Relaxed point defects in Al2GeTe (I-42d)

Each is one defect in a periodic cell, named by the atoms that it adds and removes. Nearby atoms may have rearranged, and its site needn't be the most stable one. Unless it was free, the lattice is the bulk crystal's, which may come from another functional.

Mn in place of one Al atom (Al23Ge12MnTe12, charge +4, atomic moments summing to 2.7 μB), relaxed in r2SCAN:
48
Lattice="2.9911 -8.9732 -5.9823 2.9911 8.9732 -5.9823 8.9732 -2.9911 5.9823" pbc="T T T"
Ge 6.011 -3 -8.988
Ge 5.914 2.996 -8.992
Te 8.979 -0.097 -8.941
Al 4.483 -4.221 -7.513
Al 7.455 -1.778 -7.451
Al 4.466 1.651 -7.484
Ge 2.989 -8.911 -5.962
Te 5.945 -5.977 -6.013
Te 5.972 -0.031 -5.96
Te 11.913 0.003 -5.958
Ge 3.028 3.035 -6.001
Ge 8.956 3.001 -5.985
Ge 8.963 -3.04 -5.944
Al 7.671 -4.519 -4.494
Al 13.709 -4.453 -4.451
Al 4.219 -1.517 -4.481
Al 10.185 -1.519 -4.469
Al 7.722 1.501 -4.512
Al 4.29 4.511 -4.526
Mn 4.346 -7.479 -4.419
Ge 8.941 -6.023 -2.992
Te 5.973 -2.996 -2.99
Te 11.923 -3.023 -2.967
Ge 2.994 0.02 -2.989
Ge 8.942 0.029 -2.959
Te 6 3.02 -2.996
Al 10.479 -10.62 -1.51
Al 7.453 -7.263 -1.505
Al 10.416 -4.766 -1.507
Al 4.485 -4.737 -1.524
Al 7.489 -1.284 -1.506
Al 1.546 -1.222 -1.472
Al 4.499 1.277 -1.541
Al 10.473 1.281 -1.521
Al 7.496 4.745 -1.509
Ge 11.958 -5.997 0.002
Te 3.027 -2.973 -0.013
Te 8.989 -2.991 0.015
Ge 5.997 0.04 -0.006
Te 9.011 3.031 0.008
Al 10.76 -1.481 1.449
Al 10.635 -7.448 1.468
Al 7.257 -4.493 1.471
Al 4.773 -1.492 1.471
Al 7.274 1.513 1.462
Te 8.99 -5.934 3.03
Ge 6.015 -2.983 3.014
Te 8.999 0.035 2.96

Mn in place of one Al atom (Al23Ge12MnTe12, charge +2, atomic moments summing to 3.8 μB), loosely relaxed in r2SCAN:
48
Lattice="2.9911 -8.9732 -5.9823 2.9911 8.9732 -5.9823 8.9732 -2.9911 5.9823" pbc="T T T"
Ge 5.997 -2.998 -8.973
Ge 5.915 2.924 -9.002
Te 8.98 -0.085 -8.934
Al 4.468 -4.216 -7.518
Al 4.473 1.679 -7.452
Al 7.464 -1.789 -7.448
Te 5.973 -5.946 -6.05
Te 5.986 -0.025 -5.96
Te 11.926 0.003 -5.96
Ge 3.009 3.008 -5.979
Ge 8.979 -3.023 -5.95
Mn 4.379 -7.467 -4.461
Al 7.692 -4.5 -4.489
Al 4.214 -1.501 -4.492
Al 10.207 -1.516 -4.466
Al 7.73 1.498 -4.501
Al 4.262 4.497 -4.502
Al 13.722 -4.456 -4.439
Ge 8.948 -6.004 -2.998
Te 5.959 -2.995 -2.997
Te 11.932 -3.016 -2.962
Ge 2.999 0.025 -2.996
Ge 8.969 0.015 -2.977
Te 6.007 3.015 -2.999
Ge 8.998 5.979 -2.967
Al 10.459 -10.626 -1.512
Al 7.463 -7.251 -1.505
Al 4.478 -4.766 -1.534
Al 10.421 -4.753 -1.496
Al 1.525 -1.194 -1.474
Al 7.476 -1.249 -1.508
Al 4.501 1.277 -1.534
Al 10.49 1.257 -1.513
Al 7.498 4.735 -1.487
Ge 11.936 -11.882 0.044
Ge 5.978 -5.982 -0.008
Ge 11.957 -5.974 -0.012
Te 3.002 -2.988 -0.018
Te 8.965 -2.982 0
Ge 5.981 0.026 -0.01
Te 9.02 3.013 0.001
Al 10.71 -7.468 1.457
Al 7.237 -4.491 1.478
Al 4.766 -1.5 1.473
Al 10.719 -1.482 1.473
Al 7.245 1.52 1.459
Te 8.998 -5.95 3.022
Te 8.969 0.03 2.96

Mn in place of one Al atom (Al23Ge12MnTe12, atomic moments summing to 3.8 μB), loosely relaxed in r2SCAN:
48
Lattice="2.9911 -8.9732 -5.9823 2.9911 8.9732 -5.9823 8.9732 -2.9911 5.9823" pbc="T T T"
Ge 5.98 -2.971 -8.991
Ge 5.914 2.893 -9.031
Te 9.04 -0.069 -8.911
Al 4.49 -4.217 -7.498
Al 7.474 -1.767 -7.463
Al 4.451 1.712 -7.459
Te 6.044 -5.924 -6.05
Ge 8.985 -2.987 -5.976
Te 5.969 -0.015 -5.976
Te 11.943 0.003 -5.975
Ge 14.9 -2.875 -5.909
Mn 4.429 -7.482 -4.484
Al 7.754 -4.481 -4.487
Al 13.696 -4.451 -4.466
Al 4.215 -1.505 -4.473
Al 10.202 -1.488 -4.474
Al 7.728 1.498 -4.497
Al 4.233 4.507 -4.498
Ge 8.965 -5.999 -2.995
Te 5.975 -3.004 -3.002
Te 11.919 -3.007 -2.969
Ge 2.996 0.023 -2.99
Ge 8.965 0.013 -2.991
Te 5.995 3.015 -3.018
Ge 8.982 5.96 -3
Al 4.481 -4.805 -1.554
Al 10.439 -10.698 -1.513
Al 7.488 -7.241 -1.487
Al 10.436 -4.756 -1.481
Al 7.471 -1.24 -1.496
Al 4.516 1.269 -1.522
Al 10.47 1.262 -1.503
Al 7.481 4.744 -1.49
Al 1.502 -1.149 -1.436
Ge 5.983 -5.988 -0.016
Ge 11.964 -5.981 -0.007
Te 2.983 -3 -0.04
Te 8.965 -2.987 0
Ge 5.978 0.006 -0.011
Ge 11.957 0.019 -0.002
Te 8.98 3 -0.005
Al 10.717 -7.487 1.471
Al 7.23 -4.5 1.488
Al 4.756 -1.518 1.478
Al 10.72 -1.484 1.494
Al 7.224 1.499 1.487
Te 8.995 -5.949 3.027
Te 8.967 0.01 2.981

Mn in place of one Al atom (Al23Ge12MnTe12, charge -2, atomic moments summing to 4.2 μB), relaxed in r2SCAN:
48
Lattice="2.9911 -8.9732 -5.9823 2.9911 8.9732 -5.9823 8.9732 -2.9911 5.9823" pbc="T T T"
Ge 5.975 -2.948 -8.993
Ge 5.995 2.938 -8.987
Te 9.037 -0.057 -8.909
Al 4.491 -4.196 -7.499
Al 7.484 -1.765 -7.462
Al 4.487 1.797 -7.464
Te 6.045 -5.918 -6.068
Ge 3.004 -8.892 -5.973
Ge 8.99 -2.984 -5.967
Te 5.973 -0.006 -5.975
Mn 4.405 -7.463 -4.486
Al 7.748 -4.487 -4.493
Al 13.743 -4.43 -4.522
Al 4.213 -1.504 -4.485
Al 10.222 -1.486 -4.475
Al 7.74 1.496 -4.491
Al 4.217 4.518 -4.49
Ge 8.963 -5.998 -2.994
Te 5.964 -3.011 -2.995
Te 11.959 -2.989 -2.974
Ge 2.978 -0.007 -2.995
Ge 8.961 -0.003 -2.986
Te 5.986 3.006 -3.016
Te 11.951 2.971 -3.004
Al 10.461 -10.761 -1.506
Al 7.48 -7.243 -1.48
Al 4.419 -4.767 -1.487
Al 10.461 -4.759 -1.498
Al 1.436 -1.195 -1.491
Al 7.457 -1.246 -1.501
Al 10.456 1.238 -1.493
Al 4.48 1.251 -1.516
Al 7.478 4.754 -1.498
Te 8.987 -8.98 0.007
Ge 5.969 -5.984 -0.018
Ge 11.952 -5.995 0.002
Te 2.969 -2.952 0
Te 8.967 -2.993 -0.004
Ge 5.968 0.003 -0.011
Ge 11.95 0.017 0.011
Te 8.97 3 -0.006
Al 10.751 -7.505 1.53
Al 7.217 -4.517 1.486
Al 4.748 -1.502 1.504
Al 10.727 -1.484 1.504
Al 7.214 1.497 1.483
Ge 5.988 -3.015 2.967
Te 8.959 0.008 2.982

Mn in place of one Al atom (Al23Ge12MnTe12, charge -1, atomic moments summing to 4.3 μB), relaxed in r2SCAN:
48
Lattice="2.9911 -8.9732 -5.9823 2.9911 8.9732 -5.9823 8.9732 -2.9911 5.9823" pbc="T T T"
Ge 5.976 -2.959 -8.989
Ge 5.986 2.95 -8.988
Te 9.039 -0.062 -8.918
Al 4.495 -4.211 -7.49
Al 7.486 -1.755 -7.468
Al 4.485 1.788 -7.469
Te 6.046 -5.918 -6.05
Ge 2.999 -8.915 -5.97
Ge 8.991 -2.979 -5.97
Te 5.976 -0.001 -5.981
Mn 4.388 -7.469 -4.482
Al 7.748 -4.48 -4.492
Al 13.733 -4.445 -4.519
Al 4.224 -1.496 -4.485
Al 10.233 -1.482 -4.481
Al 7.736 1.499 -4.496
Al 4.223 4.512 -4.492
Ge 8.965 -5.992 -2.991
Te 5.969 -3.003 -2.994
Te 11.959 -2.989 -2.98
Ge 2.98 -0.006 -2.988
Ge 8.968 0.002 -2.992
Te 5.984 2.999 -3.014
Te 11.948 2.977 -3.013
Ge 8.977 5.96 -3.006
Al 10.464 -10.756 -1.498
Al 7.478 -7.248 -1.486
Al 4.422 -4.753 -1.498
Al 10.463 -4.746 -1.496
Al 1.436 -1.215 -1.492
Al 7.462 -1.245 -1.503
Al 4.483 1.259 -1.508
Al 10.458 1.251 -1.495
Al 7.476 4.743 -1.496
Te 8.989 -8.971 0.002
Ge 5.967 -5.978 -0.025
Ge 11.959 -5.986 0.001
Te 2.97 -2.96 -0.004
Te 8.965 -2.991 -0.004
Ge 5.97 -0.001 -0.007
Ge 11.946 0.012 0.009
Te 8.964 2.993 -0.002
Al 10.745 -7.496 1.526
Al 7.216 -4.509 1.485
Al 4.742 -1.509 1.504
Al 10.717 -1.487 1.508
Al 7.218 1.493 1.49
Te 8.96 0.004 2.99

Mn in place of one Al atom (Al23Ge12MnTe12, charge +1, atomic moments summing to 3.3 μB), relaxed in r2SCAN:
48
Lattice="2.9911 -8.9732 -5.9823 2.9911 8.9732 -5.9823 8.9732 -2.9911 5.9823" pbc="T T T"
Ge 6.01 -3.002 -8.99
Te 8.988 -0.077 -8.951
Ge 5.914 2.947 -8.967
Al 4.503 -4.224 -7.502
Al 7.491 -1.795 -7.463
Al 4.479 1.674 -7.439
Te 5.991 -5.958 -6.034
Ge 3.008 -2.99 -6.008
Ge 8.988 -3.022 -5.968
Ge 14.901 -2.967 -5.997
Te 6.006 -0.034 -5.973
Te 11.959 -0.002 -5.961
Ge 3.006 2.998 -5.987
Mn 4.331 -7.484 -4.481
Al 7.722 -4.504 -4.484
Al 4.229 -1.509 -4.49
Al 10.222 -1.522 -4.477
Al 7.75 1.487 -4.499
Al 4.265 4.482 -4.501
Al 13.722 -4.482 -4.448
Ge 8.965 -6.004 -3.004
Te 5.978 -3.001 -3
Te 11.954 -3.018 -2.975
Ge 3.019 0.019 -3.004
Ge 8.989 -0.006 -3.001
Te 6.024 3 -3.016
Al 10.458 -10.636 -1.533
Al 7.484 -7.26 -1.513
Al 4.498 -4.761 -1.524
Al 10.442 -4.764 -1.491
Al 1.539 -1.213 -1.497
Al 7.49 -1.241 -1.504
Al 10.498 1.24 -1.518
Al 4.51 1.271 -1.519
Al 7.505 4.725 -1.48
Ge 5.996 -5.998 -0.022
Te 3.014 -2.991 -0.014
Te 8.978 -2.992 -0.002
Ge 5.993 0.014 -0.023
Te 9.02 2.983 -0.004
Al 10.745 -7.478 1.449
Al 7.245 -4.505 1.471
Al 4.777 -1.493 1.472
Al 10.733 -1.493 1.486
Al 7.235 1.503 1.476
Te 9.016 -5.969 2.998
Ge 6.009 -3.011 2.996
Te 8.987 0.022 2.968
